Relaxed surfaces of LiSn3Te4 (Cmmm)

Miller indices refer to the conventional cell with roughly a = 12.4 Å, b = 8.7 Å, c = 4.4 Å. A slab's termination, or an adsorbate's site, needn't be the most stable one. Unless it was free, the lattice is the bulk crystal's, which may come from another functional.

A (021) slab (4 Li, 12 Sn and 16 Te atoms), relaxed in r2SCAN+rVV10 with the first 16 atoms held:
32
Lattice="8.743 0 0 0.0162 8.743 0 0 0 23.6414" pbc="T T F"
Te 6.62 6.608 10.233
Sn 0.08 0.08 10.274
Sn 4.451 0.08 10.274
Te 2.299 2.294 10.314
Te 6.591 2.315 10.274
Sn 0.088 4.451 10.274
Li 4.459 4.451 10.274
Te 2.327 6.587 10.274
Te 4.47 4.462 13.327
Te 0.149 0.148 13.408
Te 4.441 0.169 13.367
Li 2.309 2.305 13.367
Sn 6.681 2.305 13.367
Te 0.177 4.441 13.367
Sn 2.317 6.677 13.367
Sn 6.689 6.677 13.367
Te 0.014 0.014 7.148
Te 4.493 0.026 7.209
Te 0.035 4.493 7.209
Te 4.489 4.481 7.198
Sn 2.325 2.321 7.36
Sn 6.661 2.302 7.354
Sn 2.314 6.657 7.354
Li 6.673 6.661 7.406
Li 0.095 0.095 16.235
Sn 4.454 0.099 16.287
Sn 4.444 4.435 16.282
Sn 0.108 4.454 16.287
Te 2.28 2.275 16.443
Te 6.734 2.263 16.432
Te 2.276 6.73 16.432
Te 6.754 6.742 16.494

A (100) slab (3 Li, 9 Sn and 12 Te atoms), relaxed in r2SCAN+rVV10 with the first 8 atoms held:
24
Lattice="4.3356 0 0 0 8.8304 0 0 0 29.7918" pbc="T T F"
Te 0 4.415 13.317
Sn 2.168 2.208 13.387
Sn 2.168 6.623 13.387
Te 0 0 13.457
Li 0 0 16.475
Te 2.168 2.15 16.475
Sn 0 4.415 16.475
Te 2.168 6.681 16.475
Te 0 4.415 6.951
Te 0 0 7.051
Sn 2.168 2.244 7.327
Sn 2.168 6.586 7.327
Li 0 4.415 9.98
Sn 0 0 10.201
Te 2.168 2.31 10.221
Te 2.168 6.52 10.221
Te 0 0 19.591
Te 0 4.415 19.606
Sn 2.168 2.238 19.778
Sn 2.168 6.593 19.778
Li 0 4.415 22.524
Sn 0 0 22.58
Te 2.168 2.304 22.712
Te 2.168 6.526 22.712

A (011) slab (6 Li, 18 Sn and 24 Te atoms), relaxed in r2SCAN+rVV10 with the first 16 atoms held:
48
Lattice="9.8373 0 0 0 12.3531 0 0 0 25.0079" pbc="T T F"
Li 1.911 0 11.032
Te 1.911 3.018 11.032
Sn 1.911 6.177 11.032
Te 1.911 9.335 11.032
Te 4.796 0 12.03
Sn 4.848 3.088 12.005
Te 4.9 6.177 11.979
Sn 4.848 9.265 12.005
Sn 7.785 0 12.978
Te 7.785 3.159 12.978
Li 7.785 6.177 12.978
Te 7.785 9.194 12.978
Te 0.936 0 13.925
Sn 0.885 3.088 13.951
Te 0.833 6.177 13.976
Sn 0.885 9.265 13.951
Te 9.726 2.906 7.081
Te 9.726 9.447 7.081
Sn 0.024 6.177 7.21
Li 0.2 0 7.54
Te 2.986 0 8.017
Te 2.847 6.177 8.028
Sn 2.632 3.014 8.167
Sn 2.632 9.339 8.167
Sn 5.727 0 9.225
Te 5.819 3.184 9.153
Te 5.819 9.169 9.153
Li 5.794 6.177 9.345
Sn 8.697 3.034 9.783
Sn 8.697 9.319 9.783
Te 8.767 6.177 9.955
Te 8.958 0 10.138
Te 3.843 3.001 15.016
Te 3.843 9.352 15.016
Sn 3.872 6.177 15.138
Li 3.776 0 15.367
Sn 6.837 3.112 15.73
Sn 6.837 9.242 15.73
Te 6.712 0 15.971
Te 6.838 6.177 15.952
Sn 0.026 0 16.719
Li 0.157 6.177 16.743
Te 9.775 3.132 16.881
Te 9.775 9.221 16.881
Sn 2.722 3.084 17.727
Sn 2.722 9.27 17.727
Te 2.798 6.177 17.917
Te 2.711 0 18.02

A (110) slab (4 Li, 12 Sn and 16 Te atoms), relaxed in r2SCAN+rVV10:
32
Lattice="7.5923 0 0 0 8.6712 0 0 0 28.6474" pbc="T T F"
Sn 3.794 6.463 7.354
Li 7.581 0.042 7.938
Te 6.293 6.466 8.797
Te 2.593 0.001 8.852
Te 2.604 4.309 8.92
Te 6.319 2.209 8.973
Sn 1.378 6.467 10.632
Sn 5.135 0.036 10.716
Sn 1.088 2.187 10.73
Sn 4.962 4.329 10.83
Te 0.046 0.013 12.588
Te 3.795 2.156 12.6
Te 0.053 4.326 12.609
Te 3.634 6.511 12.575
Sn 6.263 2.169 14.277
Li 2.481 4.334 14.275
Sn 6.244 6.505 14.37
Li 2.433 8.669 14.373
Te 1.119 6.491 16.048
Te 4.862 8.662 16.039
Te 1.281 2.176 16.073
Te 4.868 4.349 16.059
Sn 7.545 8.665 17.818
Sn 7.372 4.372 17.932
Sn 3.826 6.523 17.918
Sn 3.537 2.131 18.015
Te 6.187 6.545 19.674
Te 2.311 8.644 19.728
Te 2.322 4.336 19.795
Te 6.214 2.13 19.85
Li 4.926 4.378 20.71
Sn 1.121 2.128 21.293

A (221) slab (4 Li, 12 Sn and 16 Te atoms), relaxed in r2SCAN+rVV10 with the first 12 atoms held:
32
Lattice="7.5923 0 0 2.4572 11.2603 0 0 0 25.4069" pbc="T T F"
Sn 2.568 1.047 11.32
Te 1.25 3.892 11.284
Li 7.592 6.677 11.32
Te 6.342 9.462 11.357
Sn 6.364 2.717 12.703
Te 5.137 5.558 12.672
Sn 3.796 8.347 12.703
Te 2.455 11.136 12.735
Te 3.885 1.541 14.123
Sn 2.568 4.386 14.086
Te 8.843 7.231 14.05
Li 7.592 10.016 14.086
Te 7.586 9.975 7.197
Sn 3.846 1.306 7.257
Te 1.302 0.648 8.535
Te 6.423 6.028 8.662
Sn 5.248 8.746 8.691
Li 7.595 3.237 8.896
Te 5.12 2.111 9.804
Sn 8.868 10.431 9.761
Sn 4.068 5.035 9.984
Te 2.451 7.702 10.09
Sn 1.24 0.371 15.348
Te 7.598 3.293 15.416
Te 5.21 8.94 15.404
Sn 6.163 5.955 15.682
Li 5.211 2.185 16.533
Sn 2.343 7.703 16.742
Te 3.739 4.819 16.83
Te 8.786 10.739 16.933
Sn 6.461 9.399 18.038
Te 7.49 6.696 18.171

A (131) slab (10 Li, 30 Sn and 40 Te atoms), relaxed in r2SCAN+rVV10 with the first 28 atoms held:
80
Lattice="8.743 0 0 4.4108 22.6398 0 0 0 26.2264" pbc="T T F"
Te 6.575 7.874 11.335
Te 4.409 19.194 11.335
Te 2.282 7.905 11.368
Te 8.859 19.225 11.368
Li 4.443 5.819 11.919
Sn 8.815 5.819 11.919
Sn 6.649 17.139 11.919
Li 11.02 17.139 11.919
Te 6.604 3.734 12.469
Te 2.311 3.765 12.502
Te 4.438 15.054 12.469
Te 8.888 15.085 12.502
Sn 4.451 1.614 13.113
Sn 8.823 1.614 13.113
Sn 6.657 12.934 13.113
Sn 11.028 12.934 13.113
Te 4.425 10.784 13.724
Te 11.002 22.104 13.724
Te 8.876 10.815 13.757
Te 6.709 22.135 13.757
Li 2.293 8.729 14.308
Sn 6.665 8.729 14.308
Sn 4.499 20.049 14.308
Li 8.87 20.049 14.308
Te 4.454 6.643 14.858
Te 8.904 6.674 14.892
Te 6.738 17.994 14.892
Te 11.031 17.963 14.858
Sn 2.184 11.103 7.295
Te 4.397 9.238 7.687
Te 8.794 9.236 7.72
Te 6.608 20.454 7.722
Te 11.02 20.464 7.709
Li 4.474 22.116 7.69
Sn 6.597 6.957 8.546
Sn 2.255 7.144 8.528
Sn 4.461 18.587 8.452
Sn 8.868 18.312 8.551
Te 4.465 4.953 8.904
Te 11.053 16.186 8.945
Te 8.746 4.93 8.974
Te 6.575 16.195 8.991
Sn 2.311 2.973 9.699
Li 4.453 14.34 9.747
Sn 8.832 14.413 9.672
Li 6.575 3.034 9.756
Te 8.729 0.903 10.022
Te 4.47 0.837 10.063
Te 6.583 12.183 10.058
Te 11.064 12.16 10.07
Sn 4.495 10.043 10.52
Sn 10.998 21.353 10.509
Sn 8.752 10.065 10.65
Sn 6.679 21.398 10.599
Sn 6.635 4.47 15.627
Sn 4.561 15.803 15.577
Sn 2.315 4.516 15.717
Sn 8.818 15.825 15.707
Te 8.917 2.326 16.205
Te 4.432 2.392 16.164
Te 6.731 13.686 16.168
Te 10.992 13.708 16.156
Li 2.328 0.195 16.47
Sn 6.591 0.256 16.527
Li 8.86 11.529 16.48
Sn 4.481 11.456 16.554
Te 6.738 9.673 17.236
Te 2.26 9.682 17.281
Te 4.567 20.938 17.252
Te 8.848 20.915 17.322
Sn 4.445 7.556 17.676
Sn 11.059 18.724 17.699
Sn 6.716 18.911 17.681
Sn 8.852 7.282 17.775
Li 8.839 3.753 18.537
Te 2.293 5.404 18.518
Te 6.706 5.414 18.504
Te 4.52 16.633 18.507
Te 8.917 16.63 18.539
Sn 11.129 14.765 18.931

A (111) slab (3 Li, 9 Sn and 12 Te atoms), relaxed in r2SCAN+rVV10 with the first 8 atoms held:
24
Lattice="7.5923 0 0 2.4572 8.3906 0 0 0 24.509" pbc="T T F"
Te 5.137 0.738 10.852
Te 6.342 4.858 10.897
Sn 3.796 3.36 11.801
Sn 5.025 7.556 11.801
Te 1.25 1.863 12.705
Te 2.455 5.983 12.75
Sn 6.364 0.285 13.657
Li 7.592 4.481 13.657
Te 6.12 2.674 7.098
Te 7.47 6.822 7.137
Sn 4.003 1.033 8.147
Sn 5.145 5.181 8.251
Te 3.658 8.055 9.035
Te 2.413 3.717 9.117
Li 7.478 2.256 9.547
Sn 8.877 6.414 9.635
Te 5.141 3.017 14.602
Te 6.26 7.113 14.647
Sn 2.455 1.498 15.386
Sn 3.742 5.648 15.369
Te 9.95 8.375 16.535
Te 8.762 4.061 16.636
Li 7.899 6.601 16.739
Sn 6.386 2.599 17.247

A (421) slab (5 Li, 15 Sn and 20 Te atoms), relaxed in r2SCAN+rVV10 with the first 16 atoms held:
40
Lattice="8.743 0 0 -0.1593 12.3749 0 0 0 25.2863" pbc="T T F"
Sn 2.158 3.009 11.54
Sn 6.53 3.009 11.54
Te 2.168 6.104 11.49
Te 6.461 6.144 11.511
Sn 2.078 9.197 11.54
Li 6.45 9.197 11.54
Te 6.439 12.25 11.568
Te 1.989 12.29 11.59
Sn -0.064 6.075 13.725
Sn 4.308 6.075 13.725
Te 4.318 9.169 13.675
Te 8.611 9.21 13.697
Li -0.143 12.263 13.725
Sn 4.228 12.263 13.725
Te 0.005 2.941 13.754
Te 4.298 2.981 13.775
Te 2.364 0.14 7.212
Te 2.409 5.983 7.325
Sn 2.199 9.019 7.374
Li 2.222 2.991 7.588
Sn 0.251 6.031 9.229
Sn 0.133 12.285 9.212
Te 8.677 2.993 9.349
Te -0.066 9.158 9.312
Te 4.253 9.274 9.439
Sn 4.274 0.019 9.467
Te 4.349 3.113 9.466
Li 4.253 6.118 9.482
Te 1.872 12.336 15.774
Sn 6.772 2.916 15.896
Sn 6.624 9.183 15.908
Sn 1.931 9.276 15.856
Li 1.888 3.022 15.958
Te 2.089 5.989 15.962
Te 6.412 6.044 16.029
Te 6.162 12.239 16.148
Sn 8.569 12.325 17.778
Sn -0.049 6.105 17.873
Te 8.688 2.913 18.109
Te 8.604 9.137 18.138

A (131) slab (5 Li, 15 Sn and 20 Te atoms), relaxed in r2SCAN+rVV10 with the first 16 atoms held:
40
Lattice="8.743 0 0 -2.1661 11.3199 0 0 0 25.6759" pbc="T T F"
Sn 0.064 10.024 10.724
Sn 4.435 10.024 10.724
Te 6.575 7.874 11.335
Te 2.282 7.905 11.368
Sn 0.072 5.819 11.919
Li 4.443 5.819 11.919
Te 6.604 3.734 12.469
Te 2.311 3.765 12.502
Sn 0.08 1.614 13.113
Sn 4.451 1.614 13.113
Te 4.425 10.784 13.724
Te 0.133 10.815 13.757
Li 2.293 8.729 14.308
Sn 6.665 8.729 14.308
Te 4.454 6.643 14.858
Te 0.161 6.674 14.892
Sn 2.198 11.172 7.276
Te 0.088 9.268 7.635
Te 4.39 9.306 7.705
Li 6.639 10.831 7.705
Sn 2.294 7 8.524
Sn 6.571 6.995 8.524
Te 4.489 4.946 8.935
Te -0.006 4.959 8.968
Sn 2.242 2.968 9.69
Li 6.625 3.015 9.776
Te 4.491 0.85 10.044
Te -0.038 0.893 10.039
Sn 6.689 4.467 15.618
Sn 2.302 4.493 15.758
Te 4.456 2.383 16.093
Te 0.132 2.361 16.17
Li 2.32 0.265 16.51
Sn 6.641 0.178 16.56
Te 6.739 9.697 17.234
Te 2.287 9.682 17.301
Sn 0.142 7.336 17.745
Sn 4.494 7.444 17.659
Te 6.713 5.504 18.449
Te 2.338 5.492 18.49

A (041) slab (6 Li, 18 Sn and 24 Te atoms), relaxed in r2SCAN+rVV10 with the first 20 atoms held:
48
Lattice="11.5253 0 0 4.9051 10.4294 0 0 0 26.1865" pbc="T T F"
Sn 10.776 3.183 11.126
Te 9.099 5.776 11.075
Sn 7.466 8.397 11.126
Te 0.928 0.589 11.177
Li 3.383 2.147 12.11
Te 13.291 4.695 12.11
Sn 11.598 7.362 12.11
Te 9.905 10.029 12.11
Te 5.837 3.705 13.042
Sn 7.514 1.112 13.093
Sn 4.204 6.327 13.093
Te 14.097 8.948 13.145
Li 0.121 0.077 14.077
Te 10.029 2.625 14.077
Sn 8.336 5.291 14.077
Te 6.643 7.958 14.077
Te 2.575 1.635 15.009
Sn 12.468 4.256 15.06
Te 10.835 6.878 15.112
Sn 9.158 9.471 15.06
Sn 5.74 7.592 7.31
Te 15.683 9.956 7.287
Te 8.326 8.746 8.203
Te 11.486 3.711 8.296
Sn 1.64 1.118 8.351
Li 10.07 6.407 8.534
Te 12.393 7.855 9.118
Te 4.303 2.731 9.191
Sn 5.722 0.134 9.307
Sn 13.863 5.166 9.252
Te 5.119 6.756 10.071
Sn 14.84 9.429 10.084
Te 8.31 1.63 10.237
Li 6.565 4.146 10.345
Li 13.388 8.477 15.841
Te 3.397 5.828 15.95
Te 6.737 0.467 16.115
Sn 5.086 3.237 16.102
Sn 9.359 2.307 16.935
Sn 5.852 7.533 16.879
Te 15.631 9.921 16.995
Te 7.551 4.782 17.069
Li 9.85 6.268 17.652
Sn 1.794 1.216 17.836
Te 11.687 3.839 17.891
Te 8.477 8.842 17.984
Sn 5.716 0.261 18.876
Te 4.251 2.699 18.9

A (510) slab (10 Li, 30 Sn and 40 Te atoms), relaxed in r2SCAN+rVV10 with the first 28 atoms held:
80
Lattice="8.6712 0 0 0 22.9237 0 0 0 26.1762" pbc="T T F"
Te 2.168 7.986 11.319
Te 6.503 7.986 11.319
Te 0 19.523 11.372
Te 4.336 19.523 11.372
Li 0 5.916 11.898
Li 4.336 5.916 11.898
Sn 2.168 17.378 11.898
Sn 6.503 17.378 11.898
Te 0 15.233 12.425
Te 4.336 15.233 12.425
Te 2.168 3.846 12.478
Te 6.503 3.846 12.478
Sn 0 1.664 13.088
Sn 4.336 1.664 13.088
Sn 2.168 13.126 13.088
Sn 6.503 13.126 13.088
Te 2.168 22.406 13.699
Te 6.503 22.406 13.699
Te 0 11.019 13.751
Te 4.336 11.019 13.751
Sn 2.168 8.874 14.278
Sn 6.503 8.874 14.278
Li 0 20.336 14.278
Li 4.336 20.336 14.278
Te 0 6.729 14.805
Te 4.336 6.729 14.805
Te 2.168 18.266 14.857
Te 6.503 18.266 14.857
Sn 2.169 11.286 7.251
Li 0.005 22.33 7.585
Te 0.012 9.367 7.699
Te 4.329 9.377 7.705
Te 2.191 20.701 7.713
Te 6.491 20.705 7.722
Sn 2.171 7.393 8.481
Sn 0.017 18.729 8.516
Sn 6.508 7.133 8.556
Sn 4.322 18.491 8.559
Te 4.337 5.058 8.742
Te 0.001 5.063 8.758
Te 2.143 16.432 9.022
Te 6.523 16.427 9.075
Sn 2.181 3.14 9.69
Sn 6.495 3.188 9.674
Li 4.364 14.516 9.689
Li 8.64 14.454 9.707
Te 8.662 0.864 9.925
Te 2.17 12.417 9.926
Te 4.346 0.861 10.058
Te 6.503 12.392 10.182
Sn 2.185 21.685 10.459
Sn 6.491 21.669 10.469
Sn 4.366 10.221 10.633
Sn 8.64 10.228 10.629
Sn 0.03 16.031 15.543
Sn 4.305 16.024 15.548
Sn 2.156 4.583 15.707
Sn 6.521 4.568 15.718
Te 2.167 13.861 15.994
Te 0.011 2.467 16.119
Te 4.326 2.465 16.251
Te 6.505 13.835 16.25
Sn 2.16 0.14 16.503
Sn 6.517 0.188 16.487
Li 0.029 11.736 16.488
Li 4.304 11.798 16.47
Te 2.188 9.825 17.101
Te 6.478 9.82 17.154
Te 0.002 21.194 17.434
Te 4.337 21.189 17.419
Sn 8.658 7.761 17.617
Sn 2.172 19.119 17.62
Sn 4.353 7.523 17.66
Sn 6.507 18.859 17.696
Te 2.156 5.547 18.454
Te 6.526 5.552 18.463
Te 4.347 16.885 18.477
Te 8.664 16.875 18.471
Li 4.34 3.922 18.591
Sn 6.504 14.967 18.925

A (221) slab (4 Li, 12 Sn and 16 Te atoms), relaxed in r2SCAN+rVV10 with the first 16 atoms held:
32
Lattice="7.5923 0 0 2.4572 11.2603 0 0 0 24.0286" pbc="T T F"
Te 5.137 2.219 9.906
Sn 3.796 5.008 9.938
Sn 8.821 10.638 9.938
Te 2.455 7.797 9.969
Sn 2.568 1.047 11.32
Te 1.25 3.892 11.284
Li 7.592 6.677 11.32
Te 6.342 9.462 11.357
Sn 6.364 2.717 12.703
Te 5.137 5.558 12.672
Sn 3.796 8.347 12.703
Te 2.455 11.136 12.735
Te 3.885 1.541 14.123
Sn 2.568 4.386 14.086
Te 8.843 7.231 14.05
Li 7.592 10.016 14.086
Te 7.657 10.091 7.23
Te 2.642 4.502 7.268
Sn 3.748 1.604 7.395
Sn 8.773 7.154 7.414
Te 1.301 0.584 8.542
Li 7.978 3.414 8.627
Te 6.429 6.053 8.679
Sn 5.277 8.899 8.652
Sn 1.014 0.406 15.446
Te 7.653 3.323 15.419
Sn 6.034 5.977 15.455
Te 4.975 8.928 15.474
Li 5.18 2.251 16.479
Sn 2.403 7.97 16.659
Te 8.683 10.684 16.705
Te 3.766 4.759 16.752
